Relaxed structures from a DFT study of these cases:
- (dimethylamino)trimethylsilane adsorbed on Si(100)-(2×1), with one NH2 and one H on each dimer, and every NH2 on the same side of the row
- the reaction N-H* + SiMe3(NMe2) → N-SiMe3* + HNMe2 (SiMe3(NMe2) = (dimethylamino)trimethylsilane) on Si(100)-(2×1), with one NH2 and one H on each dimer, and every NH2 on the same side of the row
- the reaction Si-H* + SiMe3(NMe2) → Si-SiMe3* + HNMe2 (SiMe3(NMe2) = (dimethylamino)trimethylsilane) on Si(100)-(2×1), with one NH2 and one H on each dimer, and every NH2 on the same side of the row
- the reaction Si-H* + SiMe3(NMe2) → Si-NMe2* + SiHMe3 (SiMe3(NMe2) = (dimethylamino)trimethylsilane) on Si(100)-(2×1), with one NH2 and one H on each dimer, and every NH2 on the same side of the row

They can include metastable forms and reference structures, such as a clean host or a free molecule. Learned potentials proposed many of the starting structures, and made any amorphous part.

A slab (C5H43N5Si57), relaxed in r2SCAN+rVV10 with the first 32 atoms held:
110
Lattice="10.8715 0 0 0 10.8715 0 0 0 32.5" pbc="T T F"
H 0.806 0.806 6.006
H 6.239 0.804 6
H 1.912 1.912 6.006
H 7.35 1.914 6
H 3.524 3.524 6.006
H 8.957 3.522 6
H 4.63 4.63 6.006
H 10.068 4.632 6
H 0.804 6.239 6
H 6.242 6.242 6.006
H 7.348 7.348 6.006
H 1.914 7.35 6
H 3.522 8.957 6
H 8.959 8.959 6.006
H 4.632 10.068 6
H 10.066 10.066 6.006
Si 0 0 6.928
Si 5.436 0 6.928
Si 2.718 2.718 6.928
Si 8.154 2.718 6.928
Si 0 5.436 6.928
Si 5.436 5.436 6.928
Si 2.718 8.154 6.928
Si 8.154 8.154 6.928
Si 4.077 1.359 8.287
Si 9.513 1.359 8.287
Si 1.359 4.077 8.287
Si 6.795 4.077 8.287
Si 4.077 6.795 8.287
Si 9.513 6.795 8.287
Si 1.359 9.513 8.287
Si 6.795 9.513 8.287
Si 8.129 0.023 9.642
Si 5.455 2.695 9.643
Si 10.85 2.741 9.645
Si 8.18 5.414 9.642
Si 2.695 5.459 9.642
Si 0.022 8.129 9.642
Si 5.413 8.179 9.644
Si 2.74 10.854 9.645
Si 1.363 1.364 10.927
Si 4.071 4.074 10.921
Si 6.799 6.797 10.916
Si 9.51 9.509 10.915
Si 6.79 1.357 11.078
Si 9.517 4.08 11.082
Si 1.359 6.792 11.08
Si 4.078 9.518 11.083
Si 5.447 5.426 12.224
Si 8.158 8.15 12.24
Si 0.005 10.86 12.228
Si 2.714 2.727 12.258
Si 5.438 0.002 12.49
Si 8.158 2.709 12.467
Si 0.016 5.426 12.486
Si 2.721 8.152 12.473
Si 9.577 1.266 13.702
Si 4.004 1.436 13.739
Si 6.732 4.143 13.714
Si 4.163 6.719 13.699
Si 9.451 6.861 13.717
Si 6.868 9.433 13.734
Si 1.289 9.579 13.724
Si 1.433 4.004 13.768
Si 2.202 0.506 14.938
Si 4.937 3.236 14.943
Si 7.65 5.942 14.916
Si 10.362 8.662 14.934
Si 0.469 2.187 14.96
Si 3.244 4.966 14.974
Si 5.926 7.649 14.954
Si 8.644 10.365 14.971
H 2.553 0.147 16.345
H 5.337 2.865 16.339
H 8.022 5.562 16.319
H 10.734 8.276 16.333
N 5.387 8.112 16.539
N 10.781 2.422 16.601
N 2.997 5.553 16.605
N 8.159 10.701 16.609
H 7.234 0.219 16.742
H 10.007 3.064 16.719
H 2.38 6.352 16.694
H 4.863 7.399 17.034
H 6.08 8.53 17.148
H 8.825 0.358 17.162
H 0.611 2.615 17.304
H 2.755 4.868 17.311
H 4.933 0.158 17.363
H 2.846 2.513 17.479
H 1.858 9.01 17.625
H 3.547 9.143 18.103
C 5.093 0.375 18.423
H 0.246 10.687 18.389
H 5.823 1.186 18.503
C 2.525 9.257 18.464
C 2.991 2.577 18.562
H 3.777 3.314 18.751
H 5.531 10.362 18.89
N 2.282 10.607 18.918
H 2.073 2.952 19.025
Si 3.504 0.904 19.249
H 2.346 8.514 19.257
C 0.897 10.837 19.262
H 0.744 0.989 19.613
H 0.551 10.158 20.055
C 3.791 1.132 21.087
H 4.537 1.906 21.286
H 4.139 0.204 21.547
H 2.87 1.426 21.597

A slab (C5H43N5Si57), relaxed in r2SCAN+rVV10 with the first 32 atoms held:
110
Lattice="10.8715 0 0 0 10.8715 0 0 0 32.5" pbc="T T F"
H 0.806 0.806 6.006
H 6.239 0.804 6
H 1.912 1.912 6.006
H 7.35 1.914 6
H 3.524 3.524 6.006
H 8.957 3.522 6
H 4.63 4.63 6.006
H 10.068 4.632 6
H 0.804 6.239 6
H 6.242 6.242 6.006
H 7.348 7.348 6.006
H 1.914 7.35 6
H 3.522 8.957 6
H 8.959 8.959 6.006
H 4.632 10.068 6
H 10.066 10.066 6.006
Si 0 0 6.928
Si 5.436 0 6.928
Si 2.718 2.718 6.928
Si 8.154 2.718 6.928
Si 0 5.436 6.928
Si 5.436 5.436 6.928
Si 2.718 8.154 6.928
Si 8.154 8.154 6.928
Si 4.077 1.359 8.287
Si 9.513 1.359 8.287
Si 1.359 4.077 8.287
Si 6.795 4.077 8.287
Si 4.077 6.795 8.287
Si 9.513 6.795 8.287
Si 1.359 9.513 8.287
Si 6.795 9.513 8.287
Si 8.132 0.023 9.646
Si 5.46 2.697 9.644
Si 10.848 2.742 9.643
Si 8.175 5.412 9.642
Si 2.695 5.46 9.645
Si 0.024 8.133 9.645
Si 5.413 8.177 9.644
Si 2.739 10.848 9.642
Si 1.358 1.358 10.916
Si 4.079 4.079 10.919
Si 6.793 6.792 10.918
Si 9.516 9.515 10.924
Si 6.796 1.36 11.083
Si 9.511 4.078 11.081
Si 1.359 6.797 11.084
Si 4.074 9.511 11.081
Si 0.004 0.005 12.244
Si 2.724 2.71 12.228
Si 5.436 5.437 12.243
Si 8.161 8.142 12.232
Si 8.161 2.714 12.484
Si 0.004 5.431 12.479
Si 2.724 8.149 12.488
Si 5.44 10.863 12.474
Si 9.605 1.301 13.741
Si 4.01 1.426 13.718
Si 1.452 4.008 13.711
Si 6.725 4.147 13.724
Si 4.167 6.732 13.744
Si 9.447 6.865 13.731
Si 6.885 9.44 13.71
Si 1.288 9.586 13.728
Si 2.214 0.512 14.939
Si 4.928 3.22 14.932
Si 7.648 5.94 14.942
Si 10.36 8.669 14.94
Si 0.532 2.245 14.978
Si 3.233 4.942 14.962
Si 5.965 7.676 14.975
Si 8.654 10.393 14.96
H 2.603 0.146 16.339
H 5.305 2.84 16.332
H 8.02 5.548 16.34
H 10.766 8.3 16.332
N 8.259 0.016 16.583
N 0.263 2.772 16.621
N 2.879 5.385 16.61
N 5.671 8.193 16.618
H 7.879 0.948 16.688
H 10.555 3.594 16.736
H 2.427 6.282 16.739
H 5.073 9.006 16.712
H 2.368 4.683 17.134
H 7.698 10.233 17.116
H 5.32 7.477 17.244
H 10.841 2.064 17.284
H 2.351 8.563 17.258
H 10.616 6.043 17.505
H 8.768 7.814 17.619
H 10.804 10.641 17.804
C 2.48 8.511 18.344
C 10.819 6.333 18.55
H 2.905 7.536 18.597
C 9.135 8.045 18.631
H 3.222 9.265 18.622
H 0.993 6.104 18.763
N 10.538 7.732 18.769
H 8.955 9.104 18.813
C 0.298 10.591 18.833
H 1.133 0.418 18.942
H 10.202 5.69 19.194
H 8.519 7.467 19.335
Si 0.879 8.865 19.254
H 10.363 0.063 19.485
C 1.245 8.759 21.089
H 1.594 7.76 21.363
H 2.019 9.472 21.388
H 0.351 8.969 21.68

A slab (C5H43N5Si57), relaxed in r2SCAN+rVV10 with the first 32 atoms held:
110
Lattice="10.8715 0 0 0 10.8715 0 0 0 32.5" pbc="T T F"
H 0.806 0.806 6.006
H 6.239 0.804 6
H 1.912 1.912 6.006
H 7.35 1.914 6
H 3.524 3.524 6.006
H 8.957 3.522 6
H 4.63 4.63 6.006
H 10.068 4.632 6
H 0.804 6.239 6
H 6.242 6.242 6.006
H 7.348 7.348 6.006
H 1.914 7.35 6
H 3.522 8.957 6
H 8.959 8.959 6.006
H 4.632 10.068 6
H 10.066 10.066 6.006
Si 0 0 6.928
Si 5.436 0 6.928
Si 2.718 2.718 6.928
Si 8.154 2.718 6.928
Si 0 5.436 6.928
Si 5.436 5.436 6.928
Si 2.718 8.154 6.928
Si 8.154 8.154 6.928
Si 4.077 1.359 8.287
Si 9.513 1.359 8.287
Si 1.359 4.077 8.287
Si 6.795 4.077 8.287
Si 4.077 6.795 8.287
Si 9.513 6.795 8.287
Si 1.359 9.513 8.287
Si 6.795 9.513 8.287
Si 8.13 0.024 9.644
Si 5.455 2.695 9.643
Si 10.849 2.742 9.645
Si 8.18 5.414 9.642
Si 2.694 5.459 9.645
Si 0.022 8.129 9.643
Si 5.413 8.178 9.644
Si 2.741 10.852 9.644
Si 1.361 1.364 10.921
Si 4.074 4.075 10.921
Si 6.799 6.797 10.916
Si 9.511 9.51 10.917
Si 6.791 1.359 11.081
Si 9.515 4.08 11.084
Si 1.356 6.793 11.083
Si 4.076 9.516 11.081
Si 2.713 2.723 12.249
Si 5.446 5.431 12.226
Si 8.155 8.154 12.241
Si 0.008 10.862 12.228
Si 8.157 2.714 12.475
Si 0.008 5.429 12.492
Si 2.724 8.147 12.475
Si 5.439 10.868 12.485
Si 9.603 1.289 13.706
Si 4.002 1.431 13.728
Si 6.728 4.149 13.723
Si 4.17 6.722 13.705
Si 9.44 6.865 13.728
Si 6.881 9.447 13.737
Si 1.292 9.58 13.723
Si 1.449 4.016 13.758
Si 2.202 0.508 14.939
Si 4.93 3.227 14.936
Si 7.641 5.946 14.941
Si 10.364 8.663 14.939
Si 0.499 2.227 14.969
Si 3.25 4.97 14.989
Si 5.94 7.668 14.967
Si 8.679 10.395 14.963
H 2.584 0.119 16.336
H 5.338 2.819 16.318
H 8.029 5.565 16.337
H 10.746 8.287 16.34
N 8.384 0.048 16.606
N 0.102 2.678 16.606
N 2.991 5.539 16.604
N 5.586 8.152 16.607
H 7.817 0.882 16.698
H 10.591 3.606 16.734
H 2.331 6.298 16.717
H 5.136 9.053 16.707
H 10.408 2.008 17.115
H 5.064 7.469 17.146
H 8.024 10.211 17.234
H 2.921 4.886 17.39
H 5.597 4.999 17.752
H 2.517 2.216 18.068
H 4.247 2.379 18.394
H 6.254 3.664 18.7
C 3.253 2.517 18.821
C 5.85 4.676 18.765
H 0.964 3.76 18.996
H 6.652 5.323 19.13
H 3.422 6.958 19.109
N 3.044 3.912 19.186
H 3.15 1.837 19.682
C 1.704 4.113 19.721
Si 4.37 4.802 19.895
H 1.521 5.172 19.909
C 3.844 6.59 20.048
H 4.712 7.209 20.287
H 1.536 3.563 20.661
H 3.106 6.748 20.836
H 5.134 3.089 21.529
C 4.821 4.135 21.587
H 5.645 4.699 22.031
H 3.976 4.19 22.277

A slab (C5H43N5Si57), relaxed in r2SCAN+rVV10 with the first 32 atoms held:
110
Lattice="10.8715 0 0 0 10.8715 0 0 0 32.5" pbc="T T F"
H 0.806 0.806 6.006
H 6.239 0.804 6
H 1.912 1.912 6.006
H 7.35 1.914 6
H 3.524 3.524 6.006
H 8.957 3.522 6
H 4.63 4.63 6.006
H 10.068 4.632 6
H 0.804 6.239 6
H 6.242 6.242 6.006
H 7.348 7.348 6.006
H 1.914 7.35 6
H 3.522 8.957 6
H 8.959 8.959 6.006
H 4.632 10.068 6
H 10.066 10.066 6.006
Si 0 0 6.928
Si 5.436 0 6.928
Si 2.718 2.718 6.928
Si 8.154 2.718 6.928
Si 0 5.436 6.928
Si 5.436 5.436 6.928
Si 2.718 8.154 6.928
Si 8.154 8.154 6.928
Si 4.077 1.359 8.287
Si 9.513 1.359 8.287
Si 1.359 4.077 8.287
Si 6.795 4.077 8.287
Si 4.077 6.795 8.287
Si 9.513 6.795 8.287
Si 1.359 9.513 8.287
Si 6.795 9.513 8.287
Si 8.13 0.023 9.646
Si 5.457 2.695 9.642
Si 10.848 2.741 9.645
Si 8.179 5.414 9.641
Si 2.694 5.459 9.645
Si 0.022 8.13 9.642
Si 5.414 8.178 9.645
Si 2.74 10.852 9.643
Si 1.362 1.362 10.922
Si 4.075 4.074 10.918
Si 6.801 6.797 10.918
Si 9.513 9.51 10.92
Si 6.791 1.36 11.083
Si 9.512 4.079 11.082
Si 1.354 6.795 11.082
Si 4.077 9.518 11.08
Si 2.719 2.72 12.246
Si 5.447 5.428 12.224
Si 8.162 8.147 12.245
Si 0.01 10.863 12.232
Si 5.435 0.001 12.488
Si 8.152 2.718 12.479
Si 0.005 5.427 12.485
Si 2.723 8.152 12.471
Si 9.585 1.276 13.707
Si 4.005 1.437 13.739
Si 1.437 4.003 13.739
Si 6.719 4.148 13.729
Si 4.168 6.725 13.697
Si 9.447 6.859 13.736
Si 6.875 9.441 13.728
Si 1.292 9.578 13.726
Si 2.203 0.511 14.943
Si 7.636 5.946 14.941
Si 10.36 8.669 14.933
Si 0.479 2.206 14.954
Si 4.921 3.237 14.955
Si 3.234 4.968 14.956
Si 5.938 7.667 14.962
Si 8.643 10.392 14.965
H 2.571 0.137 16.349
H 7.998 5.56 16.343
H 10.75 8.301 16.335
H 5.297 2.868 16.356
N 8.135 0.067 16.529
N 10.798 2.513 16.589
H 9.987 3.12 16.646
N 2.937 5.582 16.559
H 2.396 6.438 16.572
N 5.597 8.171 16.601
H 5.098 9.048 16.687
H 8.811 0.6 17.061
H 7.654 10.273 17.119
H 0.624 2.868 17.232
H 5.124 7.475 17.167
H 2.581 4.97 17.292
H 10.775 5.639 17.328
C 10.379 5.673 18.347
H 9.69 6.521 18.401
H 9.783 4.771 18.507
H 2.409 7.469 18.492
H 2.033 2.414 19.195
H 3.98 3.882 19.333
H 1.084 8.277 19.326
N 1.979 4.512 19.411
C 1.796 7.45 19.395
H 0.423 3.09 19.473
H 3.763 5.622 19.5
Si 0.865 5.846 19.618
C 1.477 3.186 19.741
C 3.371 4.655 19.814
H 2.452 7.654 20.245
H 1.57 2.957 20.814
H 3.511 4.556 20.903
C 0.094 5.832 21.327
H 10.387 4.921 21.501
H 10.287 6.678 21.456
H 0.855 5.897 22.109

A slab (C5H43N5Si57), relaxed in r2SCAN+rVV10 with the first 32 atoms held:
110
Lattice="10.8715 0 0 0 10.8715 0 0 0 32.5" pbc="T T F"
H 0.806 0.806 6.006
H 6.239 0.804 6
H 1.912 1.912 6.006
H 7.35 1.914 6
H 3.524 3.524 6.006
H 8.957 3.522 6
H 4.63 4.63 6.006
H 10.068 4.632 6
H 0.804 6.239 6
H 6.242 6.242 6.006
H 7.348 7.348 6.006
H 1.914 7.35 6
H 3.522 8.957 6
H 8.959 8.959 6.006
H 4.632 10.068 6
H 10.066 10.066 6.006
Si 0 0 6.928
Si 5.436 0 6.928
Si 2.718 2.718 6.928
Si 8.154 2.718 6.928
Si 0 5.436 6.928
Si 5.436 5.436 6.928
Si 2.718 8.154 6.928
Si 8.154 8.154 6.928
Si 4.077 1.359 8.287
Si 9.513 1.359 8.287
Si 1.359 4.077 8.287
Si 6.795 4.077 8.287
Si 4.077 6.795 8.287
Si 9.513 6.795 8.287
Si 1.359 9.513 8.287
Si 6.795 9.513 8.287
Si 8.131 0.024 9.644
Si 5.461 2.697 9.641
Si 10.849 2.74 9.646
Si 8.175 5.411 9.643
Si 2.695 5.459 9.642
Si 0.023 8.135 9.643
Si 5.412 8.177 9.644
Si 2.737 10.848 9.645
Si 1.354 1.354 10.925
Si 4.083 4.081 10.915
Si 6.792 6.792 10.918
Si 9.515 9.518 10.92
Si 6.797 1.363 11.081
Si 9.509 4.073 11.084
Si 1.36 6.798 11.079
Si 4.074 9.513 11.083
Si 2.736 2.707 12.224
Si 5.437 5.435 12.244
Si 8.163 8.145 12.225
Si 10.865 0.002 12.256
Si 8.157 2.71 12.493
Si 0.004 5.433 12.471
Si 2.721 8.147 12.485
Si 5.443 10.869 12.473
Si 4.01 1.423 13.724
Si 1.441 3.993 13.693
Si 6.725 4.15 13.73
Si 4.142 6.708 13.741
Si 9.44 6.857 13.72
Si 6.863 9.419 13.703
Si 1.289 9.582 13.729
Si 9.573 1.275 13.762
Si 2.202 0.516 14.929
Si 4.929 3.223 14.94
Si 7.648 5.946 14.944
Si 10.361 8.652 14.935
Si 0.487 2.253 14.955
Si 3.197 4.91 14.968
Si 5.931 7.643 14.961
Si 8.626 10.332 14.974
H 2.589 0.117 16.318
H 5.313 2.848 16.34
H 8.025 5.579 16.344
H 10.724 8.261 16.337
N 0.019 2.902 16.494
N 2.658 5.205 16.608
N 5.475 8.016 16.604
N 8.089 10.573 16.621
H 1.861 5.829 16.685
H 4.585 8.487 16.708
H 7.319 0.346 16.756
H 0.723 3.442 16.982
H 10.365 2.33 17.139
H 6.177 8.541 17.115
H 3.373 5.541 17.243
H 2.32 8.531 17.265
H 8.797 10.743 17.324
H 0.274 0.012 17.57
H 4.812 0.247 17.56
H 3.096 2.113 17.652
C 2.308 8.409 18.352
C 4.498 0.021 18.592
H 1.529 7.678 18.592
C 0.236 10.624 18.632
C 2.833 1.75 18.657
H 3.262 7.977 18.663
N 3.104 0.337 18.796
H 1.775 1.961 18.812
H 4.693 9.835 18.778
H 10.381 9.817 18.763
H 10.748 0.619 19.193
Si 1.917 10.027 19.21
H 5.146 0.601 19.266
H 3.407 2.346 19.38
C 1.834 9.703 21.054
H 1.076 8.955 21.299
H 2.793 9.337 21.43
H 1.593 10.615 21.604

A slab (C5H43N5Si57), relaxed in r2SCAN+rVV10 with the first 32 atoms held:
110
Lattice="10.8715 0 0 0 10.8715 0 0 0 32.5" pbc="T T F"
H 0.806 0.806 6.006
H 6.239 0.804 6
H 1.912 1.912 6.006
H 7.35 1.914 6
H 3.524 3.524 6.006
H 8.957 3.522 6
H 4.63 4.63 6.006
H 10.068 4.632 6
H 0.804 6.239 6
H 6.242 6.242 6.006
H 7.348 7.348 6.006
H 1.914 7.35 6
H 3.522 8.957 6
H 8.959 8.959 6.006
H 4.632 10.068 6
H 10.066 10.066 6.006
Si 0 0 6.928
Si 5.436 0 6.928
Si 2.718 2.718 6.928
Si 8.154 2.718 6.928
Si 0 5.436 6.928
Si 5.436 5.436 6.928
Si 2.718 8.154 6.928
Si 8.154 8.154 6.928
Si 4.077 1.359 8.287
Si 9.513 1.359 8.287
Si 1.359 4.077 8.287
Si 6.795 4.077 8.287
Si 4.077 6.795 8.287
Si 9.513 6.795 8.287
Si 1.359 9.513 8.287
Si 6.795 9.513 8.287
Si 8.13 0.024 9.645
Si 5.456 2.696 9.644
Si 10.848 2.741 9.644
Si 8.178 5.414 9.643
Si 2.695 5.459 9.645
Si 0.024 8.129 9.643
Si 5.413 8.177 9.643
Si 2.74 10.851 9.644
Si 1.36 1.362 10.921
Si 4.075 4.076 10.923
Si 6.796 6.795 10.918
Si 9.513 9.511 10.917
Si 6.792 1.36 11.083
Si 9.515 4.079 11.082
Si 1.358 6.794 11.083
Si 4.076 9.514 11.081
Si 2.713 2.722 12.245
Si 5.443 5.433 12.234
Si 8.16 8.149 12.236
Si 0.009 10.862 12.233
Si 8.155 2.718 12.478
Si 0.01 5.425 12.485
Si 2.728 8.146 12.478
Si 5.436 10.869 12.483
Si 9.584 1.275 13.71
Si 4.002 1.433 13.726
Si 6.726 4.15 13.73
Si 4.163 6.718 13.72
Si 9.448 6.863 13.719
Si 6.875 9.438 13.724
Si 1.292 9.575 13.724
Si 1.438 4.002 13.751
Si 2.207 0.506 14.938
Si 4.929 3.224 14.94
Si 7.651 5.949 14.938
Si 10.356 8.667 14.928
Si 0.48 2.199 14.96
Si 3.235 4.951 14.985
Si 5.944 7.666 14.97
Si 8.64 10.389 14.963
H 2.583 0.128 16.34
H 5.317 2.818 16.325
H 8.053 5.57 16.33
H 10.736 8.287 16.329
N 8.126 0.055 16.531
N 10.805 2.475 16.603
N 2.94 5.475 16.613
N 5.615 8.188 16.607
H 9.997 3.082 16.689
H 5.118 9.068 16.679
H 2.196 6.145 16.759
H 8.809 0.574 17.069
H 7.657 10.243 17.112
H 5.135 7.505 17.183
H 0.641 2.794 17.253
H 3.01 4.835 17.405
H 5.645 5.084 17.585
H 2.832 2.131 18.245
H 4.55 2.408 18.514
H 6.468 3.848 18.532
C 5.999 4.833 18.587
H 6.78 5.551 18.851
C 3.563 2.521 18.964
H 3.472 6.977 19.017
H 1.2 3.689 19.212
N 3.291 3.919 19.262
Si 4.609 4.924 19.825
H 3.513 1.881 19.859
C 1.982 4.083 19.873
C 3.981 6.681 19.937
H 1.766 5.138 20.045
H 4.825 7.361 20.083
H 1.889 3.55 20.832
H 3.295 6.837 20.772
H 5.608 3.347 21.47
C 5.224 4.37 21.507
H 6.033 5.011 21.865
H 4.427 4.398 22.254

A slab (H28N4Si56), relaxed in r2SCAN+rVV10 with the first 32 atoms held:
88
Lattice="10.8715 0 0 0 10.8715 0 0 0 32.5" pbc="T T F"
H 0.806 0.806 6.006
H 6.239 0.804 6
H 1.912 1.912 6.006
H 7.35 1.914 6
H 3.524 3.524 6.006
H 8.957 3.522 6
H 4.63 4.63 6.006
H 10.068 4.632 6
H 0.804 6.239 6
H 6.242 6.242 6.006
H 7.348 7.348 6.006
H 1.914 7.35 6
H 3.522 8.957 6
H 8.959 8.959 6.006
H 4.632 10.068 6
H 10.066 10.066 6.006
Si 0 0 6.928
Si 5.436 0 6.928
Si 2.718 2.718 6.928
Si 8.154 2.718 6.928
Si 0 5.436 6.928
Si 5.436 5.436 6.928
Si 2.718 8.154 6.928
Si 8.154 8.154 6.928
Si 4.077 1.359 8.287
Si 9.513 1.359 8.287
Si 1.359 4.077 8.287
Si 6.795 4.077 8.287
Si 4.077 6.795 8.287
Si 9.513 6.795 8.287
Si 1.359 9.513 8.287
Si 6.795 9.513 8.287
Si 8.131 0.024 9.645
Si 5.461 2.695 9.642
Si 10.848 2.74 9.645
Si 8.176 5.412 9.643
Si 2.695 5.459 9.643
Si 0.021 8.136 9.644
Si 5.413 8.177 9.644
Si 2.739 10.848 9.644
Si 1.355 1.355 10.921
Si 4.081 4.078 10.915
Si 6.794 6.794 10.919
Si 9.513 9.517 10.925
Si 6.797 1.362 11.083
Si 9.508 4.073 11.083
Si 1.358 6.797 11.078
Si 4.078 9.514 11.082
Si 2.732 2.707 12.225
Si 5.439 5.432 12.239
Si 8.158 8.149 12.236
Si 10.869 0.003 12.252
Si 8.157 2.711 12.492
Si 0.001 5.433 12.472
Si 2.724 8.148 12.478
Si 5.445 10.868 12.479
Si 4.009 1.424 13.725
Si 1.438 3.993 13.694
Si 6.724 4.15 13.731
Si 4.143 6.707 13.729
Si 9.439 6.855 13.725
Si 6.861 9.423 13.723
Si 1.297 9.584 13.724
Si 9.576 1.277 13.756
Si 2.2 0.52 14.931
Si 4.925 3.226 14.938
Si 7.644 5.946 14.948
Si 10.374 8.65 14.928
Si 0.488 2.249 14.955
Si 3.196 4.913 14.961
Si 5.919 7.637 14.969
Si 8.645 10.331 14.974
H 2.58 0.141 16.332
H 5.299 2.849 16.34
H 8.019 5.574 16.347
H 10.744 8.281 16.335
N 0.022 2.864 16.508
N 2.662 5.205 16.6
N 5.415 7.963 16.606
N 8.168 10.569 16.638
H 1.831 5.778 16.69
H 4.536 8.456 16.703
H 7.455 0.389 16.829
H 0.729 3.373 17.025
H 10.334 2.295 17.125
H 3.369 5.56 17.233
H 6.107 8.415 17.192
H 8.898 10.63 17.334

A slab (H28N4Si56), relaxed in r2SCAN+rVV10 with the first 32 atoms held:
88
Lattice="10.8715 0 0 0 10.8715 0 0 0 32.5" pbc="T T F"
H 0.806 0.806 6.006
H 6.239 0.804 6
H 1.912 1.912 6.006
H 7.35 1.914 6
H 3.524 3.524 6.006
H 8.957 3.522 6
H 4.63 4.63 6.006
H 10.068 4.632 6
H 0.804 6.239 6
H 6.242 6.242 6.006
H 7.348 7.348 6.006
H 1.914 7.35 6
H 3.522 8.957 6
H 8.959 8.959 6.006
H 4.632 10.068 6
H 10.066 10.066 6.006
Si 0 0 6.928
Si 5.436 0 6.928
Si 2.718 2.718 6.928
Si 8.154 2.718 6.928
Si 0 5.436 6.928
Si 5.436 5.436 6.928
Si 2.718 8.154 6.928
Si 8.154 8.154 6.928
Si 4.077 1.359 8.287
Si 9.513 1.359 8.287
Si 1.359 4.077 8.287
Si 6.795 4.077 8.287
Si 4.077 6.795 8.287
Si 9.513 6.795 8.287
Si 1.359 9.513 8.287
Si 6.795 9.513 8.287
Si 8.131 0.024 9.644
Si 5.458 2.696 9.643
Si 10.849 2.741 9.644
Si 8.176 5.413 9.643
Si 2.695 5.459 9.644
Si 0.023 8.132 9.643
Si 5.413 8.177 9.644
Si 2.74 10.849 9.643
Si 1.36 1.36 10.919
Si 4.078 4.078 10.919
Si 6.795 6.796 10.919
Si 9.514 9.514 10.919
Si 6.794 1.36 11.082
Si 9.512 4.077 11.082
Si 1.358 6.795 11.082
Si 4.076 9.513 11.081
Si 2.722 2.716 12.236
Si 5.44 5.434 12.237
Si 8.158 8.151 12.235
Si 0.004 10.87 12.237
Si 8.159 2.712 12.481
Si 0.005 5.43 12.48
Si 2.723 8.148 12.48
Si 5.441 10.866 12.479
Si 9.605 1.295 13.728
Si 4.008 1.428 13.723
Si 1.452 4.013 13.727
Si 6.725 4.146 13.724
Si 4.169 6.731 13.728
Si 9.443 6.864 13.723
Si 6.887 9.449 13.724
Si 1.289 9.581 13.724
Si 2.211 0.506 14.936
Si 4.926 3.225 14.937
Si 7.645 5.943 14.937
Si 10.361 8.661 14.937
Si 0.524 2.237 14.969
Si 3.24 4.955 14.969
Si 5.959 7.674 14.968
Si 8.674 10.391 14.969
H 2.593 0.127 16.335
H 5.306 2.846 16.336
H 8.025 5.566 16.336
H 10.74 8.282 16.336
N 8.358 0.016 16.61
N 0.22 2.735 16.613
N 2.929 5.45 16.612
N 5.654 8.176 16.61
H 7.888 0.904 16.725
H 10.569 3.593 16.729
H 2.441 6.328 16.728
H 5.129 9.035 16.72
H 10.704 2.029 17.228
H 2.502 4.753 17.211
H 5.26 7.472 17.222
H 7.912 10.198 17.204

A slab (C3H36N4Si57), relaxed in r2SCAN+rVV10 with the first 32 atoms held:
100
Lattice="10.8715 0 0 0 10.8715 0 0 0 32.5" pbc="T T F"
H 0.806 0.806 6.006
H 6.239 0.804 6
H 1.912 1.912 6.006
H 7.35 1.914 6
H 3.524 3.524 6.006
H 8.957 3.522 6
H 4.63 4.63 6.006
H 10.068 4.632 6
H 0.804 6.239 6
H 6.242 6.242 6.006
H 7.348 7.348 6.006
H 1.914 7.35 6
H 3.522 8.957 6
H 8.959 8.959 6.006
H 4.632 10.068 6
H 10.066 10.066 6.006
Si 0 0 6.928
Si 5.436 0 6.928
Si 2.718 2.718 6.928
Si 8.154 2.718 6.928
Si 0 5.436 6.928
Si 5.436 5.436 6.928
Si 2.718 8.154 6.928
Si 8.154 8.154 6.928
Si 4.077 1.359 8.287
Si 9.513 1.359 8.287
Si 1.359 4.077 8.287
Si 6.795 4.077 8.287
Si 4.077 6.795 8.287
Si 9.513 6.795 8.287
Si 1.359 9.513 8.287
Si 6.795 9.513 8.287
Si 8.13 0.023 9.642
Si 5.447 2.698 9.646
Si 10.851 2.743 9.647
Si 8.185 5.413 9.64
Si 2.693 5.457 9.647
Si 0.024 8.122 9.64
Si 5.413 8.179 9.643
Si 2.74 10.858 9.645
Si 1.368 1.373 10.931
Si 4.059 4.071 10.934
Si 6.805 6.795 10.908
Si 9.511 9.501 10.907
Si 6.79 1.362 11.073
Si 9.524 4.087 11.088
Si 1.351 6.784 11.088
Si 4.074 9.518 11.077
Si 5.454 5.425 12.213
Si 8.159 8.149 12.238
Si 0.016 10.847 12.208
Si 2.698 2.736 12.293
Si 5.437 0.002 12.476
Si 8.158 2.719 12.461
Si 0.012 5.426 12.52
Si 2.718 8.147 12.465
Si 9.601 1.273 13.659
Si 4.009 1.426 13.739
Si 6.736 4.15 13.716
Si 4.182 6.733 13.674
Si 9.438 6.87 13.742
Si 6.877 9.449 13.717
Si 1.293 9.579 13.719
Si 1.429 4.016 13.838
Si 2.204 0.506 14.935
Si 4.948 3.224 14.937
Si 7.629 5.951 14.94
Si 10.36 8.677 14.942
Si 8.668 10.4 14.937
Si 0.442 2.183 14.991
Si 3.297 4.987 14.976
Si 5.94 7.676 14.951
H 2.577 0.1 16.329
H 5.341 2.859 16.338
H 7.971 5.571 16.345
H 10.733 8.319 16.349
N 8.354 0.094 16.57
H 7.648 0.818 16.638
N 10.641 2.412 16.569
N 3.183 5.633 16.595
N 5.593 8.166 16.587
H 0.406 5.423 16.688
H 2.67 6.503 16.675
H 5.138 9.063 16.699
H 9.935 1.701 16.767
H 5.108 7.472 17.145
H 8.126 10.241 17.241
H 2.879 5.012 17.332
H 2.721 2.899 17.422
C 0.069 5.122 17.683
H 9.878 5.368 17.748
Si 0.302 3.288 17.964
C 2.096 2.864 18.321
H 0.599 5.735 18.417
H 2.156 1.837 18.69
H 2.549 3.512 19.077
H 9.061 2.964 19.212
C 10.113 2.736 19.398
H 10.201 1.66 19.564
H 10.401 3.241 20.323
